Relaxed structures from a DFT study of interstitial Li at the threading screw (c-type) dislocation in GaN (P63mc)

They can include metastable forms and reference structures, such as a clean host or a free molecule. Learned potentials proposed many of the starting structures, and made any amorphous part.

The defect in the dipole's cell (Ga336LiN336, charge +3, net moment 2 μB), relaxed in r2SCAN:
673
Lattice="17.5781 -19.2567 2.5678 20.6375 19.2567 -2.5087 0 0 10.3674" pbc="T T T"
N 15.379 13.307 -1.409
N 16.966 10.539 -1.349
N 23.312 10.56 -1.305
N 24.893 13.325 -1.29
N 20.139 10.553 -1.249
N 18.545 13.317 -1.198
N 21.72 13.323 -1.164
N 20.113 16.086 -0.95
N 23.29 16.09 -0.985
Ga 13.756 8.711 -0.923
Ga 26.52 8.722 -0.885
Ga 15.347 11.46 -0.813
Ga 15.356 5.964 -0.661
Ga 24.92 5.984 -0.675
Ga 16.946 8.711 -0.691
Ga 23.327 8.725 -0.669
Ga 24.921 11.468 -0.731
Ga 20.136 8.719 -0.603
Ga 18.535 11.462 -0.627
Ga 21.728 11.467 -0.601
Ga 16.931 14.213 -0.587
Ga 18.546 5.969 -0.514
Ga 21.732 5.979 -0.516
Ga 20.123 14.211 -0.465
Ga 23.314 14.214 -0.507
Ga 16.963 3.223 -0.331
Ga 20.144 3.228 -0.284
Ga 23.321 3.243 -0.348
N 4.259 3.231 -0.231
Ga 18.513 16.956 -0.246
Ga 21.696 16.96 -0.22
Ga 12.212 0.501 0.014
Ga 15.387 0.478 -0.017
Ga 18.562 0.474 -0.004
Ga 21.721 0.483 0.006
Ga 24.847 0.513 -0.017
N 32.891 3.309 0.035
N 7.497 3.218 0.086
Ga 2.634 2.283 0.248
N 9.277 0.349 0.267
Ga 23.368 -2.271 0.371
Ga 5.82 2.28 0.385
Ga 34.486 2.255 0.411
N 28.242 -3.169 0.466
Ga 13.825 -2.28 0.463
Li 30.03 0.781 0.534
N 9.052 5.946 0.516
N 31.24 5.967 0.509
Ga 26.542 -2.266 0.604
N 29.597 3.2 0.685
N 10.619 8.703 0.694
N 29.656 8.732 0.744
Ga 24.968 -5.03 0.772
N 8.948 -3.153 0.779
N 10.728 3.218 0.849
N 7.428 -5.929 0.921
Ga 12.243 -5.036 0.892
Ga 10.642 -2.287 0.905
Ga 9.042 2.408 0.898
Ga 7.393 5.039 0.89
Ga 32.951 5.141 0.891
N 28.045 5.976 0.935
Ga 31.39 2.812 0.984
N 12.222 5.948 0.978
N 13.794 8.7 1.032
Ga 10.65 -7.778 1.14
Ga 26.564 -7.786 1.073
N 31.371 -3.154 1.117
N 26.482 8.734 1.071
N 15.391 11.445 1.139
Ga 28.146 -5.008 1.169
Ga 8.985 7.789 1.153
N 24.898 11.495 1.223
N 5.811 -3.171 1.326
N 26.485 3.182 1.343
Ga 29.673 5.081 1.348
N 15.374 5.926 1.295
N 24.897 5.957 1.28
N 16.966 8.691 1.262
N 20.139 8.708 1.35
N 23.312 8.721 1.285
N 18.554 11.466 1.325
Ga 29.739 -7.786 1.433
Ga 9.06 -5.006 1.36
N 13.798 3.147 1.44
Ga 10.584 5.054 1.408
N 18.552 5.936 1.44
N 21.727 5.948 1.438
N 21.725 11.48 1.352
N 16.977 14.228 1.366
N 23.308 14.251 1.447
Ga 7.475 -7.781 1.5
N 34.515 -3.161 1.504
Ga 29.733 -2.213 1.52
Ga 12.167 7.801 1.535
N 20.138 14.238 1.488
N 16.969 3.17 1.625
N 23.324 3.184 1.609
Ga 28.106 7.816 1.555
Ga 13.758 10.543 1.635
Ga 31.325 -5.031 1.657
N 7.174 -0.393 1.709
N 28.226 0.373 1.678
N 20.148 3.181 1.672
Ga 26.516 10.564 1.719
N 18.551 16.998 1.706
N 21.714 17.001 1.734
Ga 5.868 -5.047 1.789
N 4.17 -0.399 1.827
Ga 26.512 5.062 1.829
Ga 15.351 7.793 1.833
Ga 15.368 13.26 1.823
Ga 7.389 -2.29 1.905
N 1.026 -0.411 1.862
N 36.069 -0.405 1.921
N 32.871 -0.342 1.852
N 15.395 0.404 1.939
N 24.96 0.415 1.945
Ga 28.065 2.292 1.9
Ga 13.761 5.046 1.871
Ga 24.923 7.812 1.85
Ga 16.951 10.532 1.882
Ga 23.328 10.557 1.925
Ga 24.919 13.31 1.939
N 29.552 -0.25 2.023
N 12.223 0.324 1.969
N 18.575 0.421 1.952
N 21.761 0.426 1.963
Ga 18.545 7.795 1.99
Ga 21.735 7.805 1.997
Ga 20.137 10.547 1.981
Ga 18.541 13.287 2.03
Ga 32.899 -2.28 2.127
Ga 12.227 2.266 2.064
Ga 16.955 5.049 2.093
Ga 23.329 5.061 2.083
Ga 21.727 13.298 2.066
Ga 4.235 -2.292 2.203
N 2.629 2.345 2.204
Ga 20.144 5.054 2.157
Ga 23.311 16.048 2.243
N 15.41 -16.026 2.328
N 18.62 -16.025 2.264
N 17.003 -2.331 2.266
N 20.198 -2.325 2.251
N 23.402 -2.325 2.329
Ga 8.774 0.36 2.307
Ga 15.388 2.299 2.314
Ga 24.918 2.314 2.283
N 5.816 2.358 2.334
Ga 20.123 16.038 2.278
N 13.819 -2.346 2.416
Ga 18.564 2.304 2.39
Ga 21.743 2.309 2.39
N 34.452 2.355 2.372
N 17.018 -13.284 2.513
N 20.223 -13.289 2.518
N 18.608 -5.066 2.474
N 21.806 -5.065 2.523
N 18.617 -10.546 2.607
N 17.014 -7.802 2.624
N 20.213 -7.807 2.611
N 15.409 -5.071 2.572
N 26.632 -2.35 2.578
Ga 2.595 0.457 2.604
Ga 5.701 0.46 2.621
N 23.433 -13.299 2.701
N 13.842 -13.241 2.664
N 21.82 -10.552 2.684
N 15.421 -10.529 2.686
N 23.411 -7.806 2.748
N 25.002 -5.059 2.726
Ga 13.853 -0.453 2.744
Ga 17.002 -0.45 2.691
Ga 26.532 -0.451 2.746
Ga 20.173 -0.445 2.694
Ga 23.351 -0.438 2.721
Ga 34.497 0.444 2.693
Ga 37.657 0.45 2.676
Ga 31.453 0.61 2.744
Ga 17.027 -16.978 2.815
N 13.809 -7.804 2.791
N 12.217 -5.071 2.845
N 31.273 2.508 2.821
N 7.437 5.03 2.844
N 32.876 5.108 2.843
N 25.017 -10.556 2.917
N 12.205 -10.531 2.919
N 10.659 -2.362 2.869
N 8.982 2.213 2.873
N 26.599 -7.804 3.027
Ga 18.61 -3.199 2.967
Ga 21.792 -3.193 3.003
Ga 4.202 3.207 2.995
Ga 15.444 -14.221 3.144
Ga 18.618 -14.221 3.071
N 10.608 -7.767 3.097
N 28.198 -5.067 3.126
Ga 15.44 -3.206 3.052
Ga 10.806 -0.505 3.081
N 9.033 7.761 3.111
Ga 21.796 -14.222 3.16
Ga 17.027 -11.463 3.243
Ga 20.206 -11.465 3.243
Ga 17.027 -5.953 3.194
Ga 20.205 -5.952 3.173
Ga 24.983 -3.18 3.175
Ga 15.438 -8.701 3.34
Ga 18.616 -8.708 3.253
Ga 21.796 -8.709 3.319
Ga 23.383 -5.948 3.301
N 9.008 -4.986 3.32
Ga 12.296 -3.229 3.337
Ga 7.373 3.162 3.303
Ga 32.971 3.256 3.344
N 29.633 5.055 3.3
Ga 23.386 -11.467 3.406
Ga 13.855 -11.427 3.4
N 29.785 -7.799 3.39
Ga 13.849 -5.964 3.372
N 10.632 4.977 3.368
Ga 24.972 -8.711 3.533
N 7.433 -7.755 3.457
N 29.921 -2.465 3.462
N 12.206 7.759 3.492
N 28.068 7.802 3.511
Ga 12.241 -8.697 3.572
Ga 26.552 -5.955 3.591
N 31.414 -5.081 3.607
N 13.792 10.531 3.59
Ga 10.654 -11.448 3.699
Ga 10.652 -5.938 3.721
N 5.843 -4.983 3.747
Ga 28.187 -3.241 3.685
Ga 8.979 5.934 3.742
Ga 31.297 5.962 3.731
N 26.486 10.565 3.673
N 27.964 2.267 3.827
N 13.799 4.995 3.827
N 26.463 5.044 3.783
N 15.379 7.769 3.788
N 24.896 7.802 3.804
N 16.968 10.537 3.834
N 15.381 13.3 3.774
Ga 9.062 -8.694 3.906
Ga 28.15 -8.709 3.861
N 7.424 -2.174 3.864
N 18.554 7.781 3.943
N 21.726 7.794 3.949
Ga 10.573 8.705 3.922
N 20.14 10.551 3.934
N 23.312 10.561 3.878
N 24.893 13.326 3.894
Ga 29.749 -5.967 4.015
Ga 9.056 -3.182 3.988
N 12.252 2.193 4.012
Ga 29.608 3.253 3.954
N 16.968 5.015 4.046
N 23.304 5.038 4.035
Ga 29.702 8.722 3.974
N 18.549 13.31 3.983
N 21.721 13.323 4.02
Ga 7.47 -5.94 4.149
N 32.992 -2.258 4.072
Ga 29.737 -0.678 4.097
Ga 10.614 3.185 4.056
N 20.139 5.027 4.11
N 4.253 -2.238 4.157
N 24.869 2.281 4.232
Ga 12.169 5.955 4.206
Ga 28.097 5.986 4.182
N 20.116 16.083 4.234
N 23.29 16.09 4.199
N 15.385 2.252 4.267
N 18.556 2.266 4.343
N 21.723 2.274 4.343
Ga 13.757 8.709 4.261
Ga 26.515 8.73 4.301
Ga 31.396 -3.302 4.365
Ga 15.349 11.455 4.371
Ga 15.356 5.963 4.523
Ga 24.914 5.989 4.511
Ga 16.946 8.709 4.493
Ga 23.325 8.726 4.516
Ga 24.919 11.471 4.453
Ga 5.876 -3.194 4.552
N 16.965 -0.487 4.645
N 20.146 -0.483 4.647
N 2.65 0.497 4.557
N 5.859 0.52 4.555
N 34.507 0.49 4.644
N 37.679 0.492 4.629
Ga 26.487 3.258 4.584
Ga 20.136 8.718 4.581
Ga 18.537 11.458 4.556
Ga 21.728 11.467 4.583
Ga 16.937 14.202 4.595
Ga 34.525 -3.232 4.727
N 13.759 -0.495 4.7
N 23.3 -0.483 4.671
N 26.383 -0.488 4.696
N 31.324 0.416 4.659
Ga 13.771 3.223 4.665
Ga 18.545 5.969 4.67
Ga 21.73 5.979 4.669
Ga 20.124 14.209 4.719
Ga 23.314 14.215 4.677
N 17.016 -16.918 4.772
Ga 23.315 3.244 4.839
N 18.589 -3.224 4.922
Ga 7.477 -0.446 4.94
Ga 27.992 0.495 4.907
Ga 16.963 3.222 4.852
Ga 20.142 3.228 4.901
Ga 18.514 16.951 4.938
N 18.614 -14.177 5.025
N 15.381 -3.224 5.008
N 21.793 -3.226 4.959
N 10.465 -0.382 5.04
N 4.259 3.23 4.952
Ga 21.697 16.96 4.964
N 15.416 -14.175 5.098
N 21.812 -14.178 5.113
N 16.999 -5.96 5.148
N 20.205 -5.966 5.127
N 25 -3.228 5.133
Ga 1.054 -0.467 5.091
Ga 4.244 -0.464 5.061
Ga 32.915 -0.518 5.073
N 17.012 -11.439 5.196
N 20.214 -11.443 5.196
N 18.609 -8.702 5.206
Ga 36.092 -0.479 5.15
Ga 12.212 0.501 5.198
Ga 15.388 0.478 5.167
Ga 18.563 0.474 5.18
Ga 21.726 0.482 5.19
Ga 24.861 0.51 5.166
N 15.406 -8.693 5.294
N 21.814 -8.712 5.273
N 13.791 -5.956 5.328
N 23.41 -5.971 5.257
N 12.162 -3.205 5.297
N 7.497 3.217 5.27
N 32.847 3.226 5.269
N 23.417 -11.464 5.36
N 13.816 -11.423 5.353
Ga 2.634 2.283 5.432
Ga 18.609 -16.05 5.492
N 12.199 -8.695 5.527
N 25.012 -8.726 5.488
N 26.609 -5.968 5.549
Ga 17.004 -2.281 5.496
Ga 20.187 -2.279 5.479
N 9.278 0.349 5.451
Ga 15.439 -16.055 5.551
N 28.231 -3.194 5.637
Ga 13.825 -2.28 5.647
Ga 23.369 -2.269 5.555
Ga 34.492 2.25 5.61
Ga 5.82 2.28 5.569
Ga 17.027 -13.296 5.743
Ga 20.201 -13.296 5.748
N 10.612 -11.455 5.653
N 10.587 -5.935 5.679
Ga 18.609 -5.033 5.705
N 9.051 5.944 5.699
N 31.239 5.963 5.686
Ga 18.615 -10.541 5.838
N 28.197 -8.73 5.818
Ga 20.205 -7.788 5.841
Ga 15.425 -5.035 5.803
Ga 21.791 -5.032 5.753
Ga 26.546 -2.265 5.777
Ga 13.867 -13.27 5.912
Ga 23.382 -13.31 5.928
Ga 15.439 -10.531 5.921
Ga 21.797 -10.547 5.914
N 9.02 -8.698 5.861
Ga 17.023 -7.784 5.856
Ga 31.277 2.25 5.873
N 29.6 3.204 5.882
N 10.618 8.698 5.877
N 29.66 8.728 5.929
Ga 13.836 -7.788 6.021
Ga 23.386 -7.791 5.978
N 29.791 -5.956 5.972
Ga 24.969 -5.03 5.955
N 8.948 -3.152 5.963
N 10.728 3.217 6.032
Ga 24.977 -10.555 6.145
Ga 12.245 -10.536 6.148
N 7.428 -5.927 6.105
Ga 12.243 -5.035 6.076
Ga 10.643 -2.286 6.089
Ga 9.042 2.407 6.082
Ga 7.392 5.038 6.074
Ga 32.891 5.041 6.075
N 28.074 5.958 6.135
N 12.222 5.947 6.161
N 13.794 8.697 6.216
Ga 10.65 -7.775 6.325
Ga 26.562 -7.791 6.255
N 31.386 -3.172 6.293
Ga 8.984 7.787 6.337
N 26.489 8.727 6.256
N 15.392 11.438 6.324
Ga 28.139 -5.024 6.351
N 16.967 8.689 6.446
N 24.901 11.493 6.407
Ga 9.06 -5.005 6.544
N 5.811 -3.17 6.51
N 26.496 3.166 6.537
Ga 29.72 5.024 6.536
N 15.375 5.925 6.479
N 24.905 5.951 6.465
N 20.141 8.705 6.534
N 23.316 8.718 6.469
N 18.557 11.46 6.509
N 21.727 11.479 6.536
N 16.984 14.211 6.548
Ga 29.74 -7.79 6.617
N 13.798 3.146 6.624
Ga 10.584 5.053 6.592
N 18.553 5.935 6.624
N 21.731 5.946 6.623
N 23.309 14.25 6.631
Ga 7.474 -7.778 6.684
N 34.528 -3.178 6.681
Ga 29.709 -2.262 6.657
Ga 12.167 7.8 6.719
Ga 28.115 7.802 6.739
N 20.139 14.237 6.672
Ga 31.327 -5.039 6.846
N 16.969 3.169 6.809
N 23.328 3.181 6.795
Ga 13.758 10.54 6.819
N 7.174 -0.392 6.893
N 28.215 0.348 6.871
N 20.149 3.18 6.856
Ga 26.519 10.56 6.902
N 18.546 16.994 6.892
N 21.712 17.001 6.917
Ga 5.867 -5.046 6.973
N 1.027 -0.411 7.046
N 4.17 -0.398 7.011
N 32.906 -0.395 7.022
Ga 28.123 2.282 7.04
Ga 26.526 5.051 7.008
Ga 15.352 7.791 7.017
Ga 24.928 7.807 7.034
Ga 15.369 13.254 7.005
Ga 7.39 -2.29 7.089
N 36.072 -0.412 7.109
N 15.395 0.404 7.123
N 18.574 0.421 7.135
N 21.759 0.425 7.146
N 24.951 0.411 7.126
Ga 13.761 5.046 7.054
Ga 16.952 10.529 7.065
Ga 23.33 10.555 7.109
Ga 24.92 13.308 7.123
N 29.506 -0.321 7.173
N 12.223 0.324 7.153
Ga 12.228 2.265 7.248
Ga 18.547 7.794 7.174
Ga 21.737 7.803 7.181
Ga 20.14 10.544 7.165
Ga 18.545 13.279 7.215
Ga 21.728 13.297 7.25
Ga 32.911 -2.314 7.313
Ga 16.956 5.049 7.276
Ga 20.146 5.053 7.341
Ga 23.334 5.058 7.266
N 18.621 -16.024 7.447
Ga 4.236 -2.291 7.386
N 20.196 -2.326 7.434
N 2.63 2.345 7.388
Ga 23.31 16.048 7.427
N 15.41 -16.026 7.508
N 17.002 -2.332 7.45
N 23.397 -2.328 7.514
Ga 8.774 0.361 7.491
Ga 15.388 2.299 7.498
Ga 24.929 2.309 7.465
N 5.816 2.359 7.518
Ga 20.122 16.038 7.461
N 13.819 -2.347 7.6
Ga 18.565 2.303 7.574
Ga 21.745 2.308 7.573
N 34.462 2.336 7.565
N 17.011 -13.287 7.697
N 20.221 -13.289 7.702
N 18.606 -5.068 7.658
N 21.802 -5.067 7.707
N 18.613 -10.548 7.791
N 17.01 -7.807 7.809
N 20.211 -7.809 7.794
N 15.408 -5.072 7.756
N 26.623 -2.367 7.754
Ga 2.595 0.457 7.788
Ga 5.702 0.461 7.805
Ga 31.369 0.467 7.826
N 13.807 -13.28 7.863
N 23.431 -13.301 7.884
N 21.818 -10.553 7.868
N 15.41 -10.542 7.873
N 23.408 -7.81 7.932
N 24.996 -5.065 7.909
Ga 13.853 -0.454 7.927
Ga 17.001 -0.451 7.874
Ga 26.528 -0.461 7.895
Ga 20.171 -0.446 7.877
Ga 23.347 -0.44 7.904
Ga 34.486 0.428 7.88
Ga 37.656 0.449 7.859
N 31.26 2.372 7.875
Ga 17.027 -16.977 7.999
N 13.808 -7.806 7.975
N 12.217 -5.072 8.029
N 7.437 5.03 8.027
N 32.862 5.079 8.025
N 25.014 -10.561 8.1
N 12.203 -10.534 8.103
N 10.659 -2.362 8.053
N 8.982 2.213 8.057
N 26.593 -7.818 8.21
Ga 15.44 -3.207 8.236
Ga 18.609 -3.201 8.151
Ga 21.789 -3.195 8.187
Ga 4.202 3.208 8.179
Ga 15.433 -14.225 8.329
Ga 18.614 -14.221 8.255
Ga 21.795 -14.222 8.343
N 10.608 -7.769 8.281
N 28.177 -5.105 8.308
Ga 10.806 -0.505 8.264
N 9.032 7.761 8.295
Ga 17.023 -11.466 8.427
Ga 20.204 -11.466 8.427
Ga 18.614 -8.71 8.437
Ga 17.024 -5.957 8.378
Ga 20.202 -5.954 8.357
Ga 24.977 -3.185 8.357
Ga 32.89 3.192 8.422
Ga 15.433 -8.71 8.524
Ga 21.793 -8.711 8.503
Ga 23.378 -5.951 8.484
N 9.009 -4.987 8.504
Ga 12.296 -3.23 8.521
Ga 7.373 3.162 8.487
N 29.653 5.005 8.498
Ga 13.839 -11.455 8.583
Ga 23.383 -11.47 8.59
N 7.434 -7.756 8.641
N 29.783 -7.808 8.573
Ga 13.849 -5.966 8.556
N 29.876 -2.585 8.582
N 10.632 4.978 8.552
Ga 24.967 -8.719 8.717
N 12.206 7.759 8.676
N 28.074 7.787 8.695
Ga 12.241 -8.702 8.756
Ga 26.537 -5.975 8.778
N 31.413 -5.098 8.795
N 13.791 10.534 8.775
Ga 10.655 -11.464 8.88
Ga 10.652 -5.94 8.905
N 5.844 -4.984 8.931
Ga 28.147 -3.287 8.866
Ga 8.979 5.934 8.926
Ga 31.3 5.944 8.908
N 26.488 10.56 8.857
Ga 28.147 -8.713 9.044
N 7.423 -2.174 9.048
N 27.987 2.249 9.002
N 13.799 4.995 9.011
N 26.466 5.035 8.961
N 15.379 7.77 8.972
N 24.898 7.799 8.987
Ga 9.063 -8.698 9.089
Ga 29.635 -0.812 9.147
Ga 29.696 3.158 9.072
N 18.554 7.782 9.126
N 21.726 7.794 9.133
Ga 10.574 8.706 9.105
Ga 29.745 -5.976 9.197
Ga 9.056 -3.183 9.172
N 12.252 2.193 9.196
Ga 10.614 3.185 9.239
N 16.968 5.015 9.23
N 23.307 5.037 9.219
Ga 29.703 8.715 9.154
Ga 7.47 -5.942 9.333
N 32.999 -2.312 9.254
N 4.252 -2.238 9.341
N 20.14 5.027 9.293
Ga 28.109 5.961 9.344
N 24.878 2.279 9.416
Ga 12.17 5.956 9.39
Ga 31.377 -3.309 9.544
N 15.385 2.252 9.451
N 18.557 2.266 9.527
N 21.725 2.274 9.526
Ga 5.876 -3.195 9.736
N 31.25 0.139 9.681
N 2.647 0.496 9.741
N 5.857 0.52 9.739
N 16.964 -0.487 9.828
N 20.144 -0.483 9.83
N 34.472 0.481 9.837
N 37.668 0.49 9.814
Ga 13.771 3.223 9.848
Ga 26.509 3.251 9.751
Ga 34.527 -3.251 9.912
N 13.759 -0.495 9.883
N 23.291 -0.484 9.856
N 26.342 -0.515 9.867
N 17.016 -16.919 9.956
Ga 27.921 0.461 10.026
N 18.589 -3.225 10.106
N 21.793 -3.227 10.143
Ga 7.476 -0.446 10.124
N 18.614 -14.178 10.208
N 15.381 -3.225 10.192
Ga 4.242 -0.464 10.245
Ga 32.875 -0.543 10.229
N 10.465 -0.382 10.224
N 15.417 -14.182 10.283
N 21.812 -14.178 10.297
N 16.999 -5.962 10.332
N 20.205 -5.967 10.311
N 25 -3.232 10.318
Ga 1.048 -0.467 10.274
Ga 36.076 -0.48 10.33
N 17.011 -11.441 10.38
N 20.213 -11.444 10.38
N 18.608 -8.703 10.39
N 23.41 -5.972 10.441
N 23.417 -11.464 10.544
N 13.811 -11.434 10.535
N 15.404 -8.697 10.477
N 21.813 -8.713 10.456
N 13.79 -5.958 10.512
N 12.162 -3.206 10.481
Ga 15.434 -16.06 10.737
Ga 18.608 -16.051 10.675
N 12.199 -8.7 10.712
N 25.013 -8.724 10.673
N 26.612 -5.963 10.737
Ga 17.004 -2.281 10.679
Ga 20.187 -2.279 10.662
N 10.612 -11.468 10.839
Ga 17.025 -13.298 10.926
Ga 20.201 -13.296 10.932
N 10.587 -5.937 10.863
Ga 18.608 -5.034 10.889
Ga 21.791 -5.033 10.937
Ga 18.614 -10.542 11.021
N 9.02 -8.703 11.045
N 28.197 -8.728 11.002
Ga 17.022 -7.786 11.039
Ga 20.205 -7.789 11.025
Ga 15.424 -5.036 10.986
Ga 13.853 -13.29 11.074
Ga 23.382 -13.31 11.112
Ga 15.434 -10.537 11.1
Ga 21.796 -10.547 11.098
Ga 13.835 -7.791 11.205
Ga 23.386 -7.791 11.162
N 29.789 -5.952 11.154
Ga 24.978 -10.553 11.329
Ga 12.244 -10.543 11.329
